Relaxed structures from a DFT study of the C11b MoSi2(110) / 7.1 O atoms per nm² / C11b MoSi2(110) junction

They can include metastable forms and reference structures, such as a clean host or a free molecule. Learned potentials proposed many of the starting structures, and made any amorphous part.

The stack (Mo38O5Si76), relaxed in r2SCAN under constraints:
119
Lattice="9.0348 0 0 4.4962 7.8366 0 0 0 36" pbc="T T F"
Si 1.114 0.645 6.5
Si 5.632 0.645 6.5
Mo 3.383 1.959 6.5
Mo 7.9 1.959 6.5
Si 5.651 3.273 6.5
Si 10.169 3.273 6.5
Si 3.362 4.564 6.5
Si 7.88 4.564 6.5
Mo 5.631 5.877 6.5
Mo 10.148 5.877 6.5
Si 7.899 7.191 6.5
Si 12.417 7.191 6.5
Mo 0 0 8.764
Mo 4.517 0 8.764
Si 2.268 1.314 8.764
Si 6.786 1.314 8.764
Si 4.497 2.604 8.764
Si 9.014 2.604 8.764
Mo 2.248 3.918 8.764
Mo 6.765 3.918 8.764
Si 4.517 5.232 8.764
Si 9.034 5.232 8.764
Si 6.745 6.523 8.764
Si 11.262 6.523 8.764
Si 5.642 0.645 11.024
Mo 3.377 1.963 11.016
Mo 7.892 1.958 10.989
Si 5.641 3.268 11.026
Si 10.166 3.265 11.029
Si 3.357 4.562 11.04
Si 7.887 4.568 11.018
Mo 5.629 5.875 11.027
Mo 10.154 5.87 11.013
Si 1.122 0.645 11.061
Si 7.907 7.199 11.052
Si 12.404 7.182 11.058
Si 6.807 1.314 13.247
Si 8.977 2.569 13.221
Mo 9.02 7.829 13.226
Si 4.551 2.553 13.313
Mo 6.756 3.93 13.277
Mo 11.266 3.896 13.28
Si 4.475 5.239 13.269
Si 9.037 5.197 13.29
Si 6.79 6.559 13.281
Mo 4.515 7.817 13.274
Si 2.263 1.319 13.386
Si 11.249 6.562 13.405
O 4.686 7.771 15.427
Mo 3.515 2.055 15.544
Si 5.658 3.373 15.536
Si 3.437 4.646 15.483
Si 7.835 4.639 15.537
Mo 10.052 5.734 15.544
Mo 5.638 5.964 15.488
Si 7.99 7.243 15.466
Si 10.355 3.262 15.593
O 8.992 2.32 15.716
Si 8.679 1.042 16.751
O 12.072 7.743 17.146
O 0.978 0.779 17.692
Si 11.029 6.651 17.704
Si 2.392 1.62 17.769
Si 4.648 2.596 17.778
Mo 6.827 3.91 17.822
Mo 2.411 4.127 17.771
Si 4.639 5.219 17.794
Si 9.029 5.16 17.833
Si 6.766 6.467 17.756
Mo 8.839 7.832 17.756
O 7.93 2.164 17.882
Si 5.66 0.726 19.895
Si 10.167 3.328 19.892
Mo 3.366 2.027 20.039
Si 5.635 3.297 20.033
Si 7.941 4.644 20.046
Si 3.386 4.664 20.036
Mo 10.203 5.981 20.023
Si 7.861 7.28 19.987
Si 1.076 0.703 20.086
Mo 7.898 2.053 20.061
Mo 5.654 5.918 20.057
Si 12.459 7.286 20.1
Mo 4.529 0.072 22.292
Mo 9.046 0.065 22.336
Si 2.272 1.386 22.285
Si 6.785 1.378 22.26
Si 4.509 2.671 22.285
Si 9.033 2.682 22.258
Mo 6.777 3.991 22.286
Mo 11.291 3.988 22.296
Si 4.52 5.298 22.304
Si 9.054 5.307 22.276
Si 6.768 6.6 22.293
Si 11.276 6.603 22.287
Si 1.126 0.716 24.552
Si 5.643 0.716 24.552
Mo 3.394 2.03 24.552
Mo 7.912 2.03 24.552
Si 5.663 3.343 24.552
Si 10.18 3.343 24.552
Si 3.374 4.634 24.552
Si 7.891 4.634 24.552
Mo 5.643 5.948 24.552
Mo 10.16 5.948 24.552
Si 7.911 7.262 24.552
Si 12.428 7.262 24.552
Mo 4.529 0.07 26.816
Mo 9.046 0.07 26.816
Si 2.28 1.384 26.816
Si 6.798 1.384 26.816
Si 4.509 2.675 26.816
Si 9.026 2.675 26.816
Mo 6.777 3.989 26.816
Mo 11.295 3.989 26.816
Si 4.528 5.303 26.816
Si 9.046 5.303 26.816
Si 6.757 6.593 26.816
Si 11.274 6.593 26.816

The stack (Mo42O5Si84), relaxed in r2SCAN under constraints:
131
Lattice="9.0348 0 0 4.4962 7.8366 0 0 0 36" pbc="T T F"
Si 1.114 0.645 6.5
Si 5.632 0.645 6.5
Mo 3.383 1.959 6.5
Mo 7.9 1.959 6.5
Si 5.651 3.273 6.5
Si 10.169 3.273 6.5
Si 3.362 4.564 6.5
Si 7.88 4.564 6.5
Mo 5.631 5.877 6.5
Mo 10.148 5.877 6.5
Si 7.899 7.191 6.5
Si 12.417 7.191 6.5
Mo 0 0 8.764
Mo 4.517 0 8.764
Si 2.268 1.314 8.764
Si 6.786 1.314 8.764
Si 4.497 2.604 8.764
Si 9.014 2.604 8.764
Mo 2.248 3.918 8.764
Mo 6.765 3.918 8.764
Si 4.517 5.232 8.764
Si 9.034 5.232 8.764
Si 6.745 6.523 8.764
Si 11.262 6.523 8.764
Si 5.638 0.652 11.038
Mo 3.391 1.952 10.954
Mo 7.901 1.962 11.022
Si 10.146 3.245 11.032
Si 5.653 3.271 11.015
Si 3.37 4.574 11.013
Mo 5.64 5.88 11.002
Mo 10.137 5.892 10.999
Si 1.13 0.656 11.077
Si 7.889 4.568 11.056
Si 7.882 7.195 11.061
Si 12.422 7.201 11.068
Mo 11.295 3.968 13.131
Si 4.444 2.566 13.169
Mo 6.743 3.913 13.268
Si 4.516 5.215 13.27
Si 9.033 5.18 13.334
Si 11.268 6.527 13.294
Mo 4.479 7.806 13.27
Mo 9.027 7.813 13.27
Si 6.772 1.311 13.355
Si 9.076 2.581 13.431
Si 6.739 6.599 13.359
Si 2.268 1.408 13.629
O 2.365 1.203 15.421
Si 3.354 4.347 15.384
Si 5.827 3.369 15.55
Si 12.446 7.121 15.534
Si 7.801 7.441 15.543
Si 5.65 0.525 15.577
Mo 7.782 1.95 15.602
Si 7.968 4.549 15.558
Mo 5.625 5.841 15.553
Mo 10.146 5.837 15.585
O 4.258 2.92 15.74
O 11.131 3.818 16.426
Si 2.025 2.203 16.718
O 9.501 1.915 16.963
Mo 4.419 0.102 17.835
Mo 8.852 0.111 17.822
Mo 6.683 4.118 17.827
Si 4.43 5.402 17.809
Si 8.809 5.456 17.823
Si 11.2 6.619 17.821
Si 6.596 6.729 17.759
Si 6.631 1.487 17.871
O 3.07 1.775 17.88
Si 3.182 4.65 19.793
Si 0.964 0.815 19.978
Si 5.523 0.796 20.044
Mo 3.237 2.055 20.045
Si 5.475 3.4 19.986
Si 7.775 4.639 20.017
Si 7.725 7.289 20.048
Si 12.283 7.306 20.031
Mo 7.739 2.086 20.112
Si 10.028 3.406 20.094
Mo 5.492 6.005 20.055
Mo 9.995 6.006 20.06
Si 4.361 5.344 22.246
Mo 4.374 0.127 22.304
Mo 8.902 0.123 22.307
Si 2.13 1.438 22.252
Si 6.645 1.444 22.281
Si 4.364 2.745 22.268
Si 8.884 2.735 22.301
Mo 6.619 4.048 22.318
Mo 11.142 4.042 22.319
Si 8.887 5.352 22.295
Si 6.603 6.648 22.285
Si 11.132 6.644 22.289
Si 0.984 0.777 24.546
Si 5.498 0.776 24.545
Si 5.507 3.397 24.544
Si 10.034 3.399 24.539
Si 7.756 7.318 24.544
Si 12.277 7.317 24.543
Mo 3.248 2.085 24.57
Mo 7.764 2.086 24.571
Si 3.233 4.694 24.551
Si 7.744 4.694 24.551
Mo 5.491 6.006 24.566
Mo 10.011 6.008 24.571
Mo 4.381 0.127 26.817
Mo 8.898 0.127 26.817
Si 2.132 1.441 26.817
Si 6.649 1.441 26.817
Si 4.361 2.732 26.817
Si 8.878 2.732 26.817
Mo 6.629 4.046 26.817
Mo 11.146 4.046 26.817
Si 4.38 5.36 26.817
Si 8.898 5.36 26.817
Si 6.609 6.65 26.817
Si 11.126 6.65 26.817
Si 0.978 0.773 29.081
Si 5.495 0.773 29.081
Mo 3.246 2.087 29.081
Mo 7.764 2.087 29.081
Si 5.515 3.4 29.081
Si 10.032 3.4 29.081
Si 3.226 4.691 29.081
Si 7.743 4.691 29.081
Mo 5.494 6.005 29.081
Mo 10.012 6.005 29.081
Si 7.763 7.319 29.081
Si 12.28 7.319 29.081

The stack (Mo38O5Si76), relaxed in r2SCAN under constraints:
119
Lattice="9.0348 0 0 4.4962 7.8366 0 0 0 36" pbc="T T F"
Si 1.114 0.645 6.5
Si 5.632 0.645 6.5
Mo 3.383 1.959 6.5
Mo 7.9 1.959 6.5
Si 5.651 3.273 6.5
Si 10.169 3.273 6.5
Si 3.362 4.564 6.5
Si 7.88 4.564 6.5
Mo 5.631 5.877 6.5
Mo 10.148 5.877 6.5
Si 7.899 7.191 6.5
Si 12.417 7.191 6.5
Mo 0 0 8.764
Mo 4.517 0 8.764
Si 2.268 1.314 8.764
Si 6.786 1.314 8.764
Si 4.497 2.604 8.764
Si 9.014 2.604 8.764
Mo 2.248 3.918 8.764
Mo 6.765 3.918 8.764
Si 4.517 5.232 8.764
Si 9.034 5.232 8.764
Si 6.745 6.523 8.764
Si 11.262 6.523 8.764
Si 5.64 0.649 11.017
Mo 3.374 1.96 10.998
Mo 7.897 1.955 10.997
Si 5.64 3.264 11.026
Si 3.359 4.563 11.033
Si 7.888 4.558 11.03
Mo 5.625 5.877 11.012
Mo 10.151 5.873 11.009
Si 7.894 7.193 11.039
Si 1.119 0.658 11.05
Si 10.149 3.256 11.073
Si 12.414 7.187 11.066
Si 6.782 1.319 13.223
Mo 8.99 7.836 13.206
Si 2.228 1.312 13.333
Si 4.529 2.552 13.299
Mo 6.749 3.918 13.257
Mo 11.281 3.917 13.26
Si 4.479 5.202 13.268
Si 9.037 5.217 13.286
Si 6.772 6.544 13.273
Si 11.248 6.563 13.338
Mo 4.487 7.804 13.272
Si 8.97 2.562 13.523
Si 7.879 7.235 15.447
O 4.32 7.522 15.437
Mo 3.437 2.03 15.489
Si 10.22 3.312 15.507
Si 5.562 3.367 15.495
Si 7.954 4.532 15.497
Mo 5.669 5.848 15.482
Mo 10.102 5.858 15.494
Si 3.351 4.64 15.559
O 10.751 7.662 16.353
Si 7.813 0.114 16.599
O 7.885 1.729 16.891
O 1.012 0.83 17.578
Mo 6.9 3.748 17.733
Si 6.901 6.273 17.74
Mo 9.033 7.698 17.716
Si 2.581 1.28 17.765
Si 4.722 2.46 17.759
Mo 2.379 3.753 17.765
Si 9.201 5.032 17.783
Si 4.555 5.352 17.775
Si 9.143 2.258 17.933
O 12.65 6.95 17.896
Si 12.552 7.156 19.689
Si 5.83 0.492 19.887
Mo 3.498 1.824 20.049
Si 5.787 3.091 19.983
Si 10.305 3.126 20.047
Si 8.022 4.438 20.023
Si 3.493 4.509 19.958
Mo 5.781 5.723 20.048
Mo 10.267 5.716 20.047
Si 8.022 7.059 19.962
Si 1.198 0.477 20.147
Mo 8.048 1.879 20.187
Si 9.175 5.112 22.25
Si 11.415 6.404 22.24
Si 2.407 1.182 22.302
Si 6.9 1.156 22.285
Si 4.643 2.479 22.261
Si 9.158 2.484 22.304
Mo 2.394 3.791 22.315
Mo 6.891 3.803 22.318
Si 4.636 5.105 22.256
Si 6.888 6.399 22.279
Mo 9.151 7.71 22.295
Mo 4.641 7.699 22.363
Si 1.25 0.515 24.553
Si 5.768 0.515 24.553
Mo 3.519 1.829 24.553
Mo 8.036 1.829 24.553
Si 5.787 3.143 24.553
Si 10.305 3.143 24.553
Si 3.498 4.434 24.553
Si 8.016 4.434 24.553
Mo 5.767 5.747 24.553
Mo 10.284 5.747 24.553
Si 8.035 7.061 24.553
Si 12.553 7.061 24.553
Si 2.405 1.184 26.817
Si 6.922 1.184 26.817
Si 4.633 2.474 26.817
Si 9.15 2.474 26.817
Mo 2.384 3.788 26.817
Mo 6.902 3.788 26.817
Si 4.653 5.102 26.817
Si 9.17 5.102 26.817
Si 6.881 6.393 26.817
Si 11.399 6.393 26.817
Mo 4.632 7.707 26.817
Mo 9.15 7.707 26.817

The stack (Mo42O5Si84), relaxed in r2SCAN under constraints:
131
Lattice="9.0348 0 0 4.4962 7.8366 0 0 0 36" pbc="T T F"
Si 1.114 0.645 6.5
Si 5.632 0.645 6.5
Mo 3.383 1.959 6.5
Mo 7.9 1.959 6.5
Si 5.651 3.273 6.5
Si 10.169 3.273 6.5
Si 3.362 4.564 6.5
Si 7.88 4.564 6.5
Mo 5.631 5.877 6.5
Mo 10.148 5.877 6.5
Si 7.899 7.191 6.5
Si 12.417 7.191 6.5
Mo 0 0 8.764
Mo 4.517 0 8.764
Si 2.268 1.314 8.764
Si 6.786 1.314 8.764
Si 4.497 2.604 8.764
Si 9.014 2.604 8.764
Mo 2.248 3.918 8.764
Mo 6.765 3.918 8.764
Si 4.517 5.232 8.764
Si 9.034 5.232 8.764
Si 6.745 6.523 8.764
Si 11.262 6.523 8.764
Si 5.64 0.652 11.021
Mo 3.391 1.959 10.969
Mo 7.905 1.96 11.019
Si 5.645 3.275 11.014
Si 7.882 4.564 11.026
Mo 5.629 5.88 11.015
Mo 10.149 5.879 11.016
Si 7.886 7.199 11.026
Si 12.425 7.193 11.037
Si 1.129 0.661 11.056
Si 10.167 3.26 11.065
Si 3.37 4.568 11.055
Si 4.465 2.594 13.181
Mo 11.249 3.945 13.246
Mo 9.034 7.793 13.246
Mo 0.018 0.013 13.282
Si 6.743 1.321 13.327
Mo 6.736 3.908 13.255
Si 8.994 5.181 13.27
Si 11.303 6.525 13.265
Si 6.747 6.579 13.274
Si 9.034 2.592 13.377
Si 4.484 5.202 13.417
Si 2.325 1.37 13.528
O 2.284 1.499 15.393
Si 5.628 0.538 15.543
Si 5.789 3.49 15.51
O 11.088 3.896 15.488
Si 8.023 4.456 15.524
Mo 10.16 5.806 15.496
Mo 5.753 5.968 15.528
Si 12.394 6.976 15.459
Si 7.99 7.068 15.493
Si 0.85 0.656 15.632
Mo 7.742 1.888 15.557
O 4.375 2.688 15.631
Si 2.971 2.872 16.469
O 3.343 4.157 17.525
O 3.104 1.742 17.727
Si 4.625 5.167 17.687
Mo 13.363 7.664 17.742
Mo 4.433 0.02 17.775
Si 6.763 1.325 17.805
Mo 6.832 3.965 17.754
Si 8.958 5.315 17.76
Si 6.728 6.576 17.803
Si 11.14 6.56 17.755
Si 1.005 0.654 19.861
Si 5.532 3.239 19.886
Si 5.566 0.664 19.973
Mo 3.282 1.907 20
Si 10.079 3.246 20.048
Si 3.234 4.493 20.044
Si 7.833 4.488 19.979
Mo 5.515 5.814 19.995
Mo 10.049 5.853 20.006
Si 12.324 7.13 19.987
Si 7.758 7.169 19.999
Mo 7.8 1.924 20.056
Si 2.169 1.275 22.201
Si 6.696 1.287 22.222
Si 4.411 2.571 22.212
Si 4.419 5.189 22.247
Si 6.646 6.487 22.23
Mo 8.919 7.8 22.247
Si 8.927 2.572 22.257
Mo 6.664 3.89 22.263
Mo 11.183 3.887 22.291
Si 8.93 5.195 22.254
Si 11.176 6.494 22.257
Mo 13.446 7.797 22.258
Si 1.028 0.616 24.498
Si 5.541 0.616 24.499
Mo 3.291 1.925 24.521
Mo 7.806 1.925 24.523
Si 5.553 3.236 24.499
Si 10.072 3.235 24.517
Si 3.275 4.532 24.517
Si 7.786 4.532 24.503
Mo 5.538 5.846 24.522
Mo 10.055 5.848 24.527
Si 7.802 7.159 24.498
Si 12.324 7.16 24.502
Si 2.175 1.281 26.774
Si 6.692 1.281 26.774
Si 4.403 2.572 26.774
Si 8.921 2.572 26.774
Mo 6.672 3.886 26.774
Mo 11.189 3.886 26.774
Si 4.423 5.2 26.774
Si 8.94 5.2 26.774
Si 6.652 6.49 26.774
Si 11.169 6.49 26.774
Mo 8.92 7.804 26.774
Mo 13.437 7.804 26.774
Si 1.021 0.613 29.038
Si 5.538 0.613 29.038
Mo 3.289 1.927 29.038
Mo 7.807 1.927 29.038
Si 5.558 3.241 29.038
Si 10.075 3.241 29.038
Si 3.269 4.531 29.038
Si 7.786 4.531 29.038
Mo 5.537 5.845 29.038
Mo 10.055 5.845 29.038
Si 7.806 7.159 29.038
Si 12.323 7.159 29.038

The stack (Mo42O5Si84), relaxed in r2SCAN under constraints:
131
Lattice="9.0348 0 0 4.4962 7.8366 0 0 0 36" pbc="T T F"
Si 1.114 0.645 6.5
Si 5.632 0.645 6.5
Mo 3.383 1.959 6.5
Mo 7.9 1.959 6.5
Si 5.651 3.273 6.5
Si 10.169 3.273 6.5
Si 3.362 4.564 6.5
Si 7.88 4.564 6.5
Mo 5.631 5.877 6.5
Mo 10.148 5.877 6.5
Si 7.899 7.191 6.5
Si 12.417 7.191 6.5
Mo 0 0 8.764
Mo 4.517 0 8.764
Si 2.268 1.314 8.764
Si 6.786 1.314 8.764
Si 4.497 2.604 8.764
Si 9.014 2.604 8.764
Mo 2.248 3.918 8.764
Mo 6.765 3.918 8.764
Si 4.517 5.232 8.764
Si 9.034 5.232 8.764
Si 6.745 6.523 8.764
Si 11.262 6.523 8.764
Si 5.64 0.647 11.036
Si 1.12 0.651 11.036
Mo 3.378 1.948 10.983
Mo 7.896 1.962 11.02
Si 5.652 3.273 11.029
Si 10.142 3.261 11.035
Si 3.366 4.574 11.031
Si 7.879 4.561 11.045
Mo 5.635 5.872 11.014
Mo 10.14 5.881 11.023
Si 7.892 7.185 11.045
Si 12.426 7.198 11.061
Si 4.467 2.583 13.186
Mo 11.29 3.963 13.189
Mo 4.504 7.828 13.249
Si 2.282 1.347 13.256
Mo 6.744 3.905 13.29
Si 4.532 5.228 13.304
Si 9.007 5.186 13.286
Si 11.302 6.569 13.283
Mo 9.013 7.821 13.299
Si 6.771 1.329 13.37
Si 9.073 2.568 13.403
Si 6.725 6.593 13.357
O 2.502 4.328 15.27
Mo 10.195 5.872 15.485
Si 12.535 7.217 15.54
Si 5.71 0.516 15.637
Mo 7.83 1.917 15.573
Si 5.819 3.361 15.588
Si 8.028 4.491 15.569
Mo 5.76 5.875 15.57
Si 7.951 7.053 15.553
O 4.323 2.609 15.749
O 1.644 2.256 16.356
Si 2.961 3.237 16.363
Si 1.782 1.052 17.47
O 3.342 4.131 17.657
Si 4.747 5.022 17.844
Si 9.05 5.179 17.836
Si 11.17 6.482 17.805
Si 6.852 1.254 17.882
Mo 6.911 3.833 17.85
Si 6.799 6.411 17.881
Mo 4.432 7.507 17.899
Mo 9.009 7.698 17.897
O 3.257 1.607 18.005
Si 5.623 3.065 19.969
Si 1.093 0.477 20.058
Si 5.673 0.489 20.1
Si 7.928 4.313 20.081
Mo 5.598 5.656 20.133
Mo 10.133 5.686 20.118
Si 7.844 6.977 20.129
Si 12.402 6.953 20.107
Mo 3.377 1.727 20.184
Mo 7.903 1.747 20.182
Si 10.174 3.079 20.198
Si 3.33 4.326 20.212
Si 6.789 1.115 22.35
Si 2.258 1.101 22.368
Si 4.513 2.403 22.361
Si 9.014 2.401 22.396
Mo 2.236 3.715 22.434
Mo 6.758 3.718 22.395
Si 4.513 5.019 22.387
Si 9.02 5.025 22.377
Si 6.738 6.313 22.369
Si 11.263 6.322 22.388
Mo 4.496 7.623 22.403
Mo 9.012 7.627 22.38
Si 1.116 0.442 24.641
Si 5.632 0.444 24.634
Si 5.647 3.064 24.637
Si 7.877 4.36 24.634
Si 7.894 6.986 24.636
Si 12.41 6.987 24.641
Mo 3.383 1.753 24.661
Mo 7.896 1.753 24.662
Si 10.16 3.064 24.658
Si 3.367 4.361 24.656
Mo 5.629 5.674 24.662
Mo 10.144 5.675 24.665
Si 2.265 1.109 26.912
Si 6.783 1.109 26.912
Si 4.494 2.4 26.912
Si 9.011 2.4 26.912
Mo 2.245 3.713 26.912
Mo 6.762 3.713 26.912
Si 4.513 5.027 26.912
Si 9.031 5.027 26.912
Si 6.742 6.318 26.912
Si 11.259 6.318 26.912
Mo 4.493 7.632 26.912
Mo 9.01 7.632 26.912
Si 1.111 0.44 29.176
Si 5.629 0.44 29.176
Mo 3.38 1.754 29.176
Mo 7.897 1.754 29.176
Si 5.648 3.068 29.176
Si 10.165 3.068 29.176
Si 3.359 4.359 29.176
Si 7.877 4.359 29.176
Mo 5.628 5.673 29.176
Mo 10.145 5.673 29.176
Si 7.896 6.986 29.176
Si 12.414 6.986 29.176

The stack (Mo38O5Si76), relaxed in r2SCAN under constraints:
119
Lattice="9.0348 0 0 4.4962 7.8366 0 0 0 36" pbc="T T F"
Si 1.114 0.645 6.5
Si 5.632 0.645 6.5
Mo 3.383 1.959 6.5
Mo 7.9 1.959 6.5
Si 5.651 3.273 6.5
Si 10.169 3.273 6.5
Si 3.362 4.564 6.5
Si 7.88 4.564 6.5
Mo 5.631 5.877 6.5
Mo 10.148 5.877 6.5
Si 7.899 7.191 6.5
Si 12.417 7.191 6.5
Mo 0 0 8.764
Mo 4.517 0 8.764
Si 2.268 1.314 8.764
Si 6.786 1.314 8.764
Si 4.497 2.604 8.764
Si 9.014 2.604 8.764
Mo 2.248 3.918 8.764
Mo 6.765 3.918 8.764
Si 4.517 5.232 8.764
Si 9.034 5.232 8.764
Si 6.745 6.523 8.764
Si 11.262 6.523 8.764
Si 5.637 0.645 11.026
Mo 3.374 1.961 11.007
Mo 7.894 1.957 10.981
Si 5.64 3.266 11.027
Si 10.166 3.264 11.023
Si 3.361 4.565 11.039
Si 7.89 4.57 11.025
Mo 5.631 5.875 11.024
Mo 10.154 5.872 11.013
Si 1.123 0.642 11.06
Si 7.904 7.195 11.056
Si 12.408 7.183 11.07
Mo 4.516 0.004 13.228
Si 6.792 1.32 13.234
Si 8.988 2.566 13.203
Si 4.543 2.559 13.305
Mo 6.762 3.923 13.263
Mo 11.262 3.899 13.264
Si 4.473 5.234 13.273
Si 9.037 5.209 13.323
Si 6.775 6.564 13.298
Mo 4.487 7.813 13.266
Si 2.233 1.304 13.39
Si 11.256 6.574 13.413
Mo 3.494 2.034 15.519
Si 5.661 3.335 15.51
Si 10.4 3.321 15.543
Si 3.433 4.666 15.476
Si 7.843 4.65 15.534
Mo 10.104 5.783 15.545
Mo 5.643 5.891 15.513
Si 7.874 7.295 15.478
O 13.352 7.685 15.539
O 9.083 2.343 15.672
Si 8.787 1.063 16.643
O 10.894 7.388 16.746
O 1.016 0.68 17.606
Si 2.536 1.307 17.729
O 7.765 1.739 17.733
Si 4.752 2.399 17.732
Si 6.899 6.303 17.747
Mo 6.857 3.777 17.769
Mo 2.467 3.859 17.766
Si 9.16 4.926 17.784
Si 4.652 5.181 17.803
Mo 9.02 7.655 17.776
Si 11.492 6.366 17.915
Si 5.729 0.511 19.95
Si 10.234 3.077 19.853
Si 12.579 7.06 19.935
Mo 3.453 1.793 20.025
Mo 7.97 1.809 20.019
Si 5.726 3.088 19.989
Si 3.481 4.41 20.038
Si 8.029 4.41 20.004
Mo 10.264 5.718 20.026
Si 7.976 7.033 19.976
Si 1.194 0.489 20.095
Mo 5.764 5.691 20.058
Si 6.886 1.15 22.229
Si 9.122 2.449 22.22
Si 11.373 6.374 22.233
Si 2.364 1.159 22.269
Si 4.605 2.444 22.254
Mo 2.349 3.756 22.279
Mo 6.874 3.755 22.271
Si 4.615 5.07 22.271
Si 9.143 5.065 22.256
Si 6.863 6.366 22.271
Mo 4.598 7.674 22.302
Mo 9.12 7.679 22.276
Si 1.217 0.484 24.526
Si 5.734 0.484 24.526
Mo 3.485 1.798 24.526
Mo 8.003 1.798 24.526
Si 5.754 3.112 24.526
Si 10.271 3.112 24.526
Si 3.465 4.402 24.526
Si 7.982 4.402 24.526
Mo 5.733 5.716 24.526
Mo 10.251 5.716 24.526
Si 8.002 7.03 24.526
Si 12.519 7.03 24.526
Si 2.371 1.152 26.79
Si 6.889 1.152 26.79
Si 4.6 2.443 26.79
Si 9.117 2.443 26.79
Mo 2.351 3.757 26.79
Mo 6.868 3.757 26.79
Si 4.619 5.071 26.79
Si 9.137 5.071 26.79
Si 6.848 6.361 26.79
Si 11.365 6.361 26.79
Mo 4.599 7.675 26.79
Mo 9.116 7.675 26.79

The stack (Mo42O5Si84), relaxed in r2SCAN under constraints:
131
Lattice="9.0348 0 0 4.4962 7.8366 0 0 0 36" pbc="T T F"
Si 1.114 0.645 6.5
Si 5.632 0.645 6.5
Mo 3.383 1.959 6.5
Mo 7.9 1.959 6.5
Si 5.651 3.273 6.5
Si 10.169 3.273 6.5
Si 3.362 4.564 6.5
Si 7.88 4.564 6.5
Mo 5.631 5.877 6.5
Mo 10.148 5.877 6.5
Si 7.899 7.191 6.5
Si 12.417 7.191 6.5
Mo 0 0 8.764
Mo 4.517 0 8.764
Si 2.268 1.314 8.764
Si 6.786 1.314 8.764
Si 4.497 2.604 8.764
Si 9.014 2.604 8.764
Mo 2.248 3.918 8.764
Mo 6.765 3.918 8.764
Si 4.517 5.232 8.764
Si 9.034 5.232 8.764
Si 6.745 6.523 8.764
Si 11.262 6.523 8.764
Si 5.632 0.653 11.039
Mo 3.392 1.951 10.976
Mo 7.9 1.963 11.022
Si 10.144 3.247 11.022
Si 5.641 3.259 11.045
Si 3.367 4.563 11.003
Si 7.887 4.566 11.045
Mo 5.642 5.88 10.993
Mo 10.136 5.887 10.994
Si 1.131 0.658 11.071
Si 7.882 7.194 11.058
Si 12.418 7.201 11.057
Mo 11.286 3.964 13.123
Si 4.527 5.24 13.185
Si 6.776 1.302 13.331
Mo 6.747 3.918 13.272
Si 9.024 5.183 13.327
Si 11.256 6.53 13.283
Mo 9.022 7.798 13.26
Mo 13.511 7.809 13.261
Si 4.427 2.575 13.356
Si 9.075 2.579 13.415
Si 6.736 6.586 13.368
Si 2.247 1.374 13.584
Si 3.346 4.53 15.262
O 2.45 1.208 15.392
Si 5.629 3.24 15.445
Si 7.888 4.514 15.544
Mo 10.15 5.854 15.546
Si 12.429 7.169 15.523
Si 7.788 7.393 15.542
Si 5.6 0.607 15.572
Mo 7.795 1.964 15.589
Mo 5.568 5.761 15.553
O 2.309 3.763 16.341
Si 2.087 2.184 16.691
O 9.55 1.928 16.898
Si 6.568 6.732 17.749
Mo 4.428 0.008 17.82
Mo 8.865 0.138 17.799
O 3.146 1.792 17.842
Mo 6.56 4.121 17.791
Si 8.769 5.276 17.765
Si 11.212 6.712 17.788
Si 6.588 1.522 17.857
Si 4.357 5.425 17.866
O 9.962 4.292 18.542
Si 0.95 0.799 19.973
Si 5.499 0.76 20.044
Mo 3.22 2.038 20.041
Si 9.945 3.298 19.953
Si 5.447 3.359 19.957
Si 3.247 4.677 19.966
Si 7.698 7.279 20.027
Si 12.255 7.323 20.011
Mo 7.697 2.079 20.136
Si 7.645 4.671 20.061
Mo 5.459 6.014 20.075
Mo 9.98 6.011 20.057
Si 2.09 1.44 22.243
Mo 4.336 0.126 22.301
Mo 8.866 0.124 22.307
Si 6.604 1.441 22.285
Si 4.321 2.737 22.254
Si 8.839 2.739 22.299
Mo 6.575 4.049 22.324
Mo 11.098 4.039 22.287
Si 4.327 5.35 22.264
Si 8.853 5.345 22.275
Si 11.089 6.643 22.269
Si 6.572 6.655 22.294
Si 0.943 0.777 24.537
Si 5.456 0.773 24.538
Si 5.462 3.394 24.545
Si 9.993 3.397 24.536
Si 3.185 4.688 24.531
Si 7.705 4.693 24.543
Si 7.716 7.316 24.54
Si 12.234 7.314 24.539
Mo 3.204 2.085 24.566
Mo 7.722 2.084 24.567
Mo 5.449 6.004 24.564
Mo 9.97 6.004 24.563
Mo 4.338 0.126 26.811
Mo 8.855 0.126 26.811
Si 2.089 1.44 26.811
Si 6.606 1.44 26.811
Si 4.317 2.73 26.811
Si 8.835 2.73 26.811
Mo 6.586 4.044 26.811
Mo 11.103 4.044 26.811
Si 4.337 5.358 26.811
Si 8.854 5.358 26.811
Si 6.565 6.649 26.811
Si 11.083 6.649 26.811
Si 0.934 0.771 29.075
Si 5.452 0.771 29.075
Mo 3.203 2.085 29.075
Mo 7.72 2.085 29.075
Si 5.471 3.399 29.075
Si 9.989 3.399 29.075
Si 3.183 4.689 29.075
Si 7.7 4.689 29.075
Mo 5.451 6.003 29.075
Mo 9.968 6.003 29.075
Si 7.719 7.317 29.075
Si 12.237 7.317 29.075
